Relaxed surfaces of Mg8Rh4B23Be (Pm)

Miller indices refer to the conventional cell with roughly a = 8.9 Å, b = 3.4 Å, c = 11.1 Å, beta = 90.1°. A slab's termination, or an adsorbate's site, needn't be the most stable one. Unless it was free, the lattice is the bulk crystal's, which may come from another functional.

A (014) slab (115 B, 5 Be, 40 Mg and 20 Rh atoms), relaxed in r2SCAN with the first 61 atoms held:
180
Lattice="8.8762 0 0 0.116 17.6851 0 0 0 24.3818" pbc="T T F"
B 8.167 4.225 10.289
B 4.318 17.515 10.322
Mg 2.857 2.063 10.35
B 0.234 8.724 10.385
Mg 1.624 10.925 10.373
Rh 3.222 6.611 10.506
Rh 1.312 15.446 10.497
B 1.14 0.067 10.615
B 3.978 4.466 10.587
B 3.333 8.914 10.62
B 0.548 13.305 10.582
B 2.208 4.578 10.726
B 2.319 13.396 10.696
Be 6.695 0.809 11.532
B 6.65 9.62 11.494
B 4.767 0.846 11.578
B 7.771 5.286 11.601
B 8.425 9.735 11.635
B 5.657 14.094 11.559
Rh 7.676 7.578 11.701
Rh 5.763 16.441 11.727
Mg 7.361 12.116 11.846
Mg 5.999 3.285 11.86
B 4.654 5.49 11.853
B 8.769 14.346 11.87
B 0.88 1.171 11.98
B 3.658 9.996 11.958
B 1.864 5.692 12.103
B 2.688 14.5 12.061
Mg 0.547 3.581 12.226
Mg 4.976 7.946 12.157
Mg 4.011 12.406 12.204
B 7.118 14.602 12.186
Mg 8.491 16.809 12.182
B 6.306 5.838 12.283
B 5.307 10.343 12.387
B 8.167 1.552 12.451
B 0.234 6.051 12.547
Mg 1.624 8.252 12.535
B 4.318 14.843 12.484
Mg 2.973 17.076 12.512
B 3.978 1.793 12.749
Rh 3.222 3.938 12.668
B 0.548 10.632 12.744
Rh 1.312 12.773 12.658
B 3.333 6.241 12.782
B 1.256 15.08 12.777
B 2.208 1.906 12.888
B 2.319 10.724 12.858
B 6.65 6.948 13.656
B 5.657 11.422 13.721
Be 6.811 15.822 13.694
B 4.883 15.859 13.74
B 7.771 2.613 13.763
B 8.425 7.062 13.797
Rh 7.676 4.905 13.863
Rh 5.763 13.769 13.889
Mg 5.999 0.613 14.022
B 4.654 2.817 14.015
Mg 7.361 9.443 14.008
B 8.769 11.673 14.032
Be 6.702 6.324 7.024
B 6.751 15.188 7.277
B 5.627 2.155 7.402
Rh 5.609 4.367 7.53
B 4.897 6.269 7.463
B 7.742 11.105 7.453
B 8.36 15.228 7.47
B 7.166 2.313 7.555
Rh 7.663 13.274 7.617
B 8.756 2.078 7.659
Mg 5.852 8.721 7.653
B 4.609 10.908 7.653
Mg 4.998 13.405 7.731
B 3.698 15.626 7.745
Mg 7.54 17.527 7.668
Mg 3.853 0.241 7.79
Mg 8.402 4.545 7.831
B 0.869 6.83 7.808
Mg 0.618 9.118 7.818
B 6.205 11.231 7.813
B 5.273 15.796 7.768
B 2.562 2.274 7.851
B 4.163 2.606 7.928
B 8.197 7.054 7.871
B 1.906 11.151 7.882
B 0.314 11.487 8.031
Mg 1.483 13.714 8.224
Mg 2.935 4.805 8.277
B 3.338 11.772 8.3
B 0.616 16.114 8.34
Rh 1.245 0.638 8.437
B 1.167 2.908 8.356
B 3.966 7.251 8.387
Rh 3.212 9.504 8.443
B 2.315 16.171 8.435
B 2.276 7.344 8.471
Be 6.732 3.427 9.262
B 6.613 12.282 9.284
B 4.739 3.486 9.385
B 7.775 7.99 9.393
B 5.648 16.796 9.36
Rh 5.636 1.41 9.536
Rh 7.666 10.251 9.531
B 8.482 12.368 9.452
B 4.658 8.185 9.714
B 8.79 17.048 9.716
B 0.884 3.92 9.797
Mg 6.036 5.937 9.769
B 3.661 12.745 9.752
Mg 7.388 14.799 9.813
B 1.854 8.382 9.94
B 2.709 17.186 9.898
Mg 4.975 10.651 10.046
B 7.114 17.257 10.022
Mg 8.394 1.808 10.08
Mg 0.54 6.283 10.092
B 6.314 8.49 10.106
Mg 4.012 15.103 10.059
B 5.306 13.022 10.203
B 3.652 7.316 14.146
B 2.681 11.834 14.233
B 1.01 16.152 14.181
Mg 0.552 0.878 14.339
B 1.867 3.035 14.283
Mg 4.981 5.253 14.289
Mg 4.004 9.694 14.31
Mg 8.454 14.098 14.336
B 6.284 3.15 14.443
B 7.127 11.952 14.397
Mg 1.607 5.574 14.555
B 5.306 7.596 14.61
B 4.333 12.117 14.607
Mg 2.994 14.401 14.562
B 0.213 3.347 14.688
B 8.296 16.469 14.703
Rh 3.222 1.236 14.84
Rh 1.311 10.092 14.824
B 0.469 8.005 14.933
B 4.157 16.826 14.925
B 3.353 3.527 14.981
B 1.233 12.364 14.967
B 2.359 8.074 15.08
B 2.292 16.917 15.119
Rh 7.642 2.008 15.925
B 6.654 4.167 15.908
Rh 5.773 10.841 15.908
B 4.895 13.099 15.883
B 8.347 4.251 16.039
Mg 7.487 6.656 16.137
B 5.632 8.565 16.059
Be 6.742 13.039 16.104
Mg 6.043 15.557 16.144
B 7.897 17.433 16.132
B 4.734 0.06 16.386
B 8.66 8.876 16.374
B 6.34 0.386 16.514
B 7.063 9.213 16.486
B 1.779 0.32 16.594
Mg 5.039 2.407 16.574
B 3.682 4.533 16.559
B 5.259 4.7 16.583
Mg 3.971 6.941 16.63
B 2.765 9.129 16.561
Mg 8.393 11.237 16.582
B 1.05 13.37 16.551
B 0.177 0.635 16.744
Mg 1.449 2.856 16.694
Rh 1.318 7.09 16.738
B 4.364 9.438 16.705
Mg 3.137 11.684 16.678
B 8.37 13.568 16.726
Mg 0.678 15.806 16.663
Rh 3.341 16.019 16.81
B 0.611 5.133 16.889
B 1.232 9.268 16.934
B 4.065 14.053 16.897
B 3.308 0.509 16.988
B 2.219 5.17 17.076
B 2.454 14.068 17.108

A (213) slab (115 B, 5 Be, 40 Mg and 20 Rh atoms), relaxed in r2SCAN with the first 63 atoms held:
180
Lattice="11.2272 0 0 -4.8208 13.7485 0 0 0 24.5157" pbc="T T F"
Mg 1.935 5.019 10.323
B 5.958 3.464 10.357
B -2.386 7.085 10.374
B 3.23 7.271 10.512
Rh 5.366 8.096 10.469
B 7.01 9.681 10.508
Rh 10.779 1.16 10.611
B 1.137 10.136 10.589
B 0.078 11.554 10.606
Be 1.433 2.503 10.701
B 4.388 6.034 10.722
Mg 2.468 12.189 10.668
B 4.822 12.848 10.714
B 8.585 0.544 10.75
B -0.181 5.821 11.567
B -1.225 7.264 11.615
B 4.058 0.354 11.653
B 7.008 3.931 11.702
Mg 1.127 7.945 11.675
B 3.502 8.576 11.72
B 2.441 9.988 11.731
Rh 8.862 5.261 11.756
B -3.427 10.476 11.842
B 0.37 12.841 11.821
Rh -1.771 12.035 11.873
B 5.977 12.975 11.912
Mg 6.469 1.383 12.022
B 9.031 1.648 11.979
B 2.597 2.93 12.125
B 5.447 6.537 12.101
Mg 5.116 10.61 12.057
Mg 1.708 0.651 12.307
Mg 4.642 4.167 12.295
B 8.407 3.15 12.474
Mg -0.17 3.421 12.521
Mg 7.598 7.947 12.498
B -3.945 12.051 12.49
B 3.853 1.867 12.556
B 6.736 5.488 12.573
B 1.125 5.674 12.711
Rh 3.261 6.499 12.668
B 4.905 8.084 12.707
B -0.968 8.538 12.788
B -2.027 9.957 12.805
Rh 3.853 13.311 12.81
Be 10.555 0.906 12.9
B 2.283 4.437 12.921
Mg 0.363 10.591 12.867
B 2.717 11.251 12.912
B 1.659 12.695 12.949
B 8.942 4.223 13.766
B 7.897 5.666 13.814
B 4.903 2.334 13.901
Mg -0.978 6.347 13.873
B 1.398 6.978 13.919
B 0.336 8.391 13.929
B -2.867 12.505 13.851
Rh 6.757 3.663 13.955
B 5.696 8.878 14.04
B -1.735 11.244 14.019
Rh 7.352 10.438 14.072
B 3.872 11.377 14.11
B 6.926 0.05 14.178
B 4.025 9.073 7.306
B 3.074 10.426 7.319
Mg 5.454 11.058 7.26
B 8.414 3.645 7.364
B 0.266 7.387 7.484
Rh 1.997 8.607 7.484
B -3.504 11.769 7.548
B 9.467 2.467 7.574
B -4.186 13.15 7.635
B 5.961 0.206 7.669
Rh 7.493 1.747 7.689
B 3.756 2.42 7.773
Mg 6.028 3.888 7.838
Mg -0.487 4.539 7.824
B 7.002 6.28 7.838
Mg -2.301 7.551 7.8
B -1.55 9.845 7.825
Mg 2.926 0.058 7.866
B 2.006 4.868 7.854
B 5.033 1.475 8.007
B 8.121 5.175 7.953
B 1.366 6.331 8.021
B -0.298 8.814 8.026
Be 3.623 4.192 8.137
Mg 4.017 6.722 8.129
Mg 0.694 11.089 8.162
B 5.396 8.905 8.259
B -2.007 11.319 8.292
B 3.369 11.777 8.278
B 2.368 13.155 8.298
Mg 9.506 0.129 8.374
B 0.591 0.807 8.443
B 6.541 7.698 8.446
Rh 7.602 9.789 8.353
B -0.409 2.191 8.481
Rh 1.801 2.86 8.451
B 1.907 7.406 9.366
B 0.838 8.885 9.396
B 6.155 1.965 9.458
B 9.108 5.598 9.478
B 4.604 11.597 9.517
B 7.311 0.662 9.617
Rh -0.29 6.884 9.563
Mg 3.264 9.563 9.56
B 5.632 10.186 9.559
B -1.28 12.083 9.644
Rh 0.363 13.627 9.72
B 1.688 0.838 9.768
B -0.105 3.247 9.813
Mg 8.584 2.96 9.941
B 4.775 4.583 9.869
B 7.551 8.106 9.875
Mg -4.021 12.174 9.94
Mg 6.764 5.792 10.125
Mg 3.832 2.272 10.159
B -0.754 4.758 10.27
B -1.839 13.636 10.308
Mg -1.538 9.532 10.368
Mg -0.429 13.543 14.131
Mg 3.012 9.032 14.184
B 3.344 4.939 14.281
B 0.483 1.354 14.366
Mg 2.517 2.553 14.448
Mg 6.019 12.767 14.456
B 6.26 1.547 14.622
Mg 8.853 1.854 14.563
Mg 5.502 6.363 14.616
B 4.612 3.879 14.725
B 5.17 10.438 14.663
B 1.664 0.23 14.783
Rh 1.122 4.875 14.822
B -1.006 4.118 14.927
B 2.759 6.453 14.917
B 8.104 6.917 15.003
B 7.075 8.338 14.976
Mg -1.784 8.963 14.967
B 0.665 9.655 15.134
Rh 1.804 11.724 15.073
B 0.22 2.809 15.172
B -0.432 11.141 15.175
Be 3.678 13.055 15.211
B 6.702 2.589 15.992
Rh 4.501 1.976 16.074
B 5.738 3.979 16.084
B 6.208 10.818 16.066
Mg 8.037 4.647 16.19
B -0.856 5.375 16.237
B -1.892 6.757 16.231
Rh 5.116 8.733 16.184
B 2.665 0.691 16.292
B 3.485 7.227 16.286
B 7.332 9.595 16.281
Mg 0.853 7.484 16.398
B 1.8 9.747 16.429
Mg -2.544 11.854 16.359
B -0.054 12.256 16.42
B -0.749 13.687 16.618
Mg 6.593 0.29 16.692
B 1.271 3.314 16.723
Mg 3.399 4.674 16.722
B 3.026 8.727 16.693
Mg 3.875 10.995 16.739
Mg 0.362 0.892 16.805
Rh 10.025 3.032 16.81
B 5.861 12.24 16.8
B 2.486 2.238 16.85
B 8.059 2.273 16.879
B 0.36 4.601 16.945
B 5.698 5.381 16.904
B 4.991 6.742 16.981
Rh -0.516 9.912 17.013
B 4.81 13.335 17.001
B 9.04 1.058 17.141
B -1.555 8.091 17.202
B -2.534 9.452 17.228
Mg 7.265 7.457 17.283
Be 1.233 11.28 17.26

A (21-3) slab (115 B, 5 Be, 40 Mg and 20 Rh atoms), relaxed in r2SCAN with the first 59 atoms held:
180
Lattice="11.2272 0 0 5.0043 13.8326 0 0 0 24.4949" pbc="T T F"
B 3.933 5.442 10.362
B 2.092 2.84 10.512
Rh 11.67 4.407 10.469
B 9.544 5.254 10.498
Be 6.345 0.956 10.595
B 7.509 2.442 10.617
Rh 5.949 11.405 10.599
Mg 8.726 0.313 10.66
B 10.705 6.491 10.701
B 7.798 10.052 10.676
B 16.08 13.433 10.747
B 15.003 11.998 10.769
B 6.15 6.736 11.54
B 5.091 5.27 11.605
B 9.816 3.956 11.72
Mg 7.45 4.592 11.674
Rh 3.964 7.265 11.747
B 13.328 8.602 11.667
B 10.437 12.16 11.66
Rh 4.464 0.465 11.849
B 2.716 1.917 11.796
B 8.766 2.532 11.761
B 11.592 13.34 11.9
B 8.857 9.609 12.024
Mg 12.837 11.151 12.013
B 5.985 13.213 12
Mg 11.381 1.877 12.061
B 11.749 6.011 12.063
B 4.293 10.906 12.076
Mg 10.952 8.369 12.255
Mg 8.083 11.918 12.275
B 3.503 9.395 12.433
B 2.27 0.412 12.479
Mg 2.638 4.583 12.453
B 13.055 7.057 12.547
Mg 6.196 9.155 12.5
B 10.161 10.653 12.508
B 11.215 4.456 12.698
Rh 9.565 6.023 12.654
B 7.439 6.87 12.683
Mg 6.621 1.929 12.845
Be 4.24 2.571 12.78
B 5.404 4.057 12.803
Rh 15.072 13.02 12.784
B 8.971 1.216 12.932
B 8.6 8.107 12.886
B 5.693 11.668 12.861
B 12.898 13.614 12.955
B 4.045 8.352 13.725
B 2.986 6.885 13.79
B 8.332 13.775 13.845
B 6.661 4.148 13.946
B 7.711 5.571 13.905
Mg 5.345 6.208 13.859
Rh 13.086 8.88 13.932
B 11.223 10.218 13.852
Rh 2.359 2.081 14.034
B 11.838 3.532 13.981
B 4.483 1.123 14.085
Mg 0.62 1.359 7.208
B 9.187 1.863 7.381
B 10.266 3.183 7.364
B 3.572 8.86 7.445
Rh 8.286 3.794 7.545
B 6.636 5.164 7.474
B 2.805 0.637 7.605
B 4.592 10.065 7.648
B 12.246 12.326 7.599
Rh 13.861 10.858 7.689
B 7.053 13.133 7.665
B 4.723 2.72 7.814
Mg 3.985 5.005 7.814
B 13.247 6.234 7.796
Mg 12.344 8.648 7.811
B 10.189 9.908 7.764
Be 13.632 13.399 7.813
B 7.811 6.183 7.926
B 3.163 7.331 7.929
B 8.565 7.648 7.875
Mg 5.962 8.023 7.852
B 11.414 10.984 7.939
Mg 9.32 12.377 7.859
Mg 6.742 1.367 8.042
B 5.996 3.761 8.015
B 11.684 3.513 8.243
Mg 10.396 5.814 8.196
B 4.289 1.215 8.261
B 10.004 8.346 8.338
B 9.91 0.788 8.378
Rh 2.676 2.713 8.357
B 12.782 4.786 8.382
Mg 4.702 12.407 8.353
Rh 8.166 9.644 8.485
B 5.976 10.333 8.535
B 6.978 11.712 8.486
B 8.261 5.154 9.317
B 7.126 3.617 9.407
B 12.492 10.556 9.39
B 4.22 6.967 9.469
B 4.864 0.279 9.585
B 10.975 0.883 9.623
B 11.952 2.317 9.571
Mg 9.587 2.922 9.594
Rh 6.074 5.658 9.554
B 13.699 11.868 9.632
Rh 11.61 12.671 9.713
B 2.622 4.414 9.848
B 11.022 7.972 9.8
B 8.1 11.573 9.842
B 6.408 9.286 9.923
Mg 2.256 0.257 9.953
Mg 3.753 9.588 9.964
Mg 13.065 6.753 10.098
Mg 10.19 10.296 10.137
Mg 4.711 2.969 10.348
B 5.586 7.789 10.26
B 12.281 9.058 10.281
B 9.365 12.645 10.286
Mg 8.289 7.589 10.431
Mg 10.739 12.725 14.093
B 10.1 0.995 14.197
Mg 9.298 3.506 14.188
B 9.645 7.64 14.216
B 6.753 11.231 14.242
B 13.444 12.5 14.273
Mg 8.834 10.01 14.389
Mg 5.972 13.547 14.431
Mg 4.054 10.722 14.562
B 12.605 10.992 14.609
B 11.375 2.042 14.668
Mg 11.717 6.167 14.651
B 10.92 8.676 14.686
B 8.003 12.31 14.736
Rh 7.444 7.671 14.795
Mg 4.511 3.563 14.931
B 9.068 6.128 14.884
B 5.321 8.453 14.887
Rh 7.985 0.8 14.982
Be 2.137 4.183 14.969
B 3.247 5.701 15.01
B 6.531 9.757 15.111
B 14.807 13.308 15.067
B 5.794 1.339 15.177
B 6.94 2.853 15.159
B 12.016 8.47 16.022
B 13.017 9.908 16.004
Rh 10.851 10.617 16.038
B 1.167 1.632 16.1
Rh 11.388 3.792 16.161
B 9.683 5.285 16.194
B 4.474 5.819 16.227
B 5.497 7.207 16.198
Mg 3.139 7.89 16.192
B 9.025 11.946 16.217
Mg 3.662 0.661 16.337
B 2.324 2.77 16.401
Mg 7.099 5.081 16.353
B 6.245 0.269 16.583
B 8.033 2.761 16.555
B 7.59 9.324 16.617
B 10.487 12.633 16.643
B 15.805 12.949 16.647
B 0.7 0.213 16.734
Mg 10.035 1.516 16.74
Mg 9.668 7.908 16.671
Mg 6.655 11.675 16.724
Mg 13.052 12.255 16.679
B 9.322 3.823 16.768
Rh 5.134 9.531 16.798
B 8.806 10.398 16.777
B 6.704 8.016 16.881
B 14.383 10.221 16.903
B 7.41 1.308 17.035
Rh 5.741 2.604 17.019
B 11.97 7.192 17.072
B 4.166 11.43 17.129
B 3.706 3.093 17.188
B 4.713 4.427 17.162
Mg 2.351 5.116 17.232
Be 11.099 5.657 17.466

A (31-1) slab (115 B, 5 Be, 40 Mg and 20 Rh atoms), relaxed in r2SCAN with the first 66 atoms held:
180
Lattice="11.642 0 0 2.9564 13.2812 0 0 0 24.6899" pbc="T T F"
B 8.462 0.626 10.423
Rh 9.72 2.586 10.351
Mg 6.374 8.766 10.403
B 8.456 10.356 10.362
B 9.815 4.865 10.463
B 2.321 7.943 10.501
B 11.364 4.143 10.55
B 14.412 12.462 10.647
Rh 3.38 0.05 10.723
B 6.505 6.043 10.682
B 4.95 1.72 10.829
Mg 4.928 4.178 10.795
B 4.859 6.627 10.793
B 5.554 11.212 10.751
B 3.26 2.327 10.936
B 10.293 8.517 11.56
B 8.613 9.138 11.646
B 8.692 4.221 11.699
Mg 8.648 6.665 11.691
B 11.046 12.887 11.731
B 7.049 4.82 11.792
Rh 10.194 10.794 11.763
B 2.168 6.795 11.851
Be 11.327 2.863 11.992
B 3.73 5.995 12.018
B 13.848 11.526 11.951
B 5.141 0.492 12.108
Mg 7.225 2.074 12.075
Rh 3.896 8.249 12.124
B 5.024 10.241 12.078
B 2.437 1.531 12.202
Mg 1.917 4.165 12.202
Mg 10.306 0.632 12.255
Rh 10.735 5.029 12.546
Mg 12.687 9.128 12.465
B 12.174 11.725 12.503
Mg 4.342 12.607 12.451
B 9.477 3.069 12.618
Mg 7.389 11.209 12.598
B 9.471 12.799 12.557
B 12.379 6.586 12.745
B 10.83 7.308 12.657
B 3.336 10.386 12.696
B 0.829 1.624 12.842
B 3.613 0.374 12.946
Rh 4.395 2.493 12.918
B 7.52 8.486 12.876
B 5.965 4.163 13.024
Mg 5.943 6.622 12.99
B 5.874 9.07 12.988
B 4.275 4.77 13.13
B 11.308 10.96 13.754
B 9.628 11.581 13.841
B 9.105 2.049 13.926
B 9.707 6.664 13.894
Mg 9.663 9.108 13.885
B 8.064 7.263 13.987
B 3.183 9.238 14.046
Rh 11.209 13.237 13.958
B 0.265 0.687 14.145
Be 12.342 5.306 14.187
B 4.745 8.438 14.213
B 6.156 2.935 14.303
Mg 8.24 4.517 14.27
Rh 4.911 10.693 14.319
B 6.039 12.684 14.272
Mg 6.741 1.811 7.262
B 8.236 3.725 7.301
B 6.678 4.231 7.41
B 8.911 7.953 7.363
B 9.702 12.725 7.41
Rh 8.146 5.839 7.521
Be 12.247 11.353 7.479
B 11.807 1.785 7.746
B 8.177 12.782 7.664
B 2.813 5.153 7.768
B 11.632 6.453 7.818
Mg 11.093 9.051 7.759
Mg 8.099 10.316 7.802
B 1.609 1.101 7.878
Rh 1.742 3.234 7.922
B 10.115 6.909 7.94
B 3.32 9.867 7.917
Mg 2.331 7.641 8.001
B 6.008 8.822 7.979
Mg 2.944 12.534 7.953
Mg 10.604 4.107 8.057
B 1.252 5.515 8.109
B 7.404 7.952 8.125
Rh 8.719 0.046 8.182
B 10.277 1.654 8.203
B 8.786 2.41 8.196
Mg 5.415 6.264 8.237
B 13.326 9.92 8.22
B 10.395 11.517 8.282
B 5.493 3.551 8.41
B 3.877 4.144 8.447
B 4.438 8.674 8.376
Mg 3.874 1.664 8.538
Rh 5.212 10.734 8.571
B 6.864 12.436 8.565
B 5.266 13.08 8.656
B 9.313 6.073 9.352
B 7.671 1.77 9.516
B 7.588 6.714 9.458
B 10.029 10.428 9.519
B 6.032 2.341 9.589
Mg 7.631 4.198 9.578
Rh 9.159 8.315 9.601
B 1.119 4.368 9.671
B 12.794 9.036 9.68
Be 10.352 0.454 9.775
B 2.744 3.549 9.807
B 3.956 7.737 9.842
B 7.07 11.289 9.944
Rh 2.827 5.759 9.975
B 4.383 12.358 10.021
Mg 9.17 12.944 9.978
Mg 12.244 11.466 10.054
Mg 0.937 1.714 10.198
B 11.143 9.275 10.251
Mg 3.302 10.144 10.301
Mg 11.68 6.693 10.374
Mg 11.316 3.1 14.396
Mg 2.895 6.635 14.363
B 3.483 3.981 14.465
Mg 13.714 11.576 14.511
Mg 2.414 1.791 14.599
Mg 5.44 0.378 14.729
B 10.242 0.893 14.684
B 7.552 1.986 14.717
Rh 11.779 7.522 14.704
B 10.539 5.574 14.86
B 11.806 9.754 14.892
B 4.345 12.832 14.883
B 13.439 8.939 14.99
B 1.881 4.137 15.134
Rh 5.45 4.976 15.069
Mg 6.955 9.096 15.091
B 8.525 10.97 15.07
B 4.64 2.833 15.167
B 7.008 6.596 15.2
B 6.89 11.532 15.159
B 5.269 7.205 15.328
B 9.392 0.193 16.042
B 7.774 0.807 16.1
Rh 9.363 2.534 16.109
B 10.654 9.185 16.219
B 9.05 9.787 16.233
Mg 10.707 11.631 16.16
B 10.238 4.564 16.322
B 4.224 11.733 16.281
Mg 9.205 7.059 16.422
B 4.053 1.888 16.524
B 1.293 3.143 16.54
B 7.256 5.339 16.485
B 5.738 10.909 16.482
Rh 5.932 13.243 16.462
Mg 3.954 9.17 16.645
Mg 11.792 0.755 16.717
B 8.637 4.461 16.654
Mg 12.32 5.594 16.71
Be 1.731 7.769 16.737
B 11.291 3.373 16.789
B 4.587 6.255 16.752
Rh 12.835 10.054 16.777
B 13.003 12.2 16.847
Mg 6.518 2.89 16.894
B 11.659 8.164 16.916
B 6.459 0.397 16.978
B 2.448 2.006 16.976
Mg 3.575 4.154 17.015
B 3.084 6.672 16.956
B 2.773 11.426 16.964
Rh 6.471 7.451 17.133
B 4.944 0.584 17.156
B 5.8 5.232 17.315
B 7.874 9.086 17.25
B 6.319 9.6 17.352
Mg 7.844 11.512 17.433
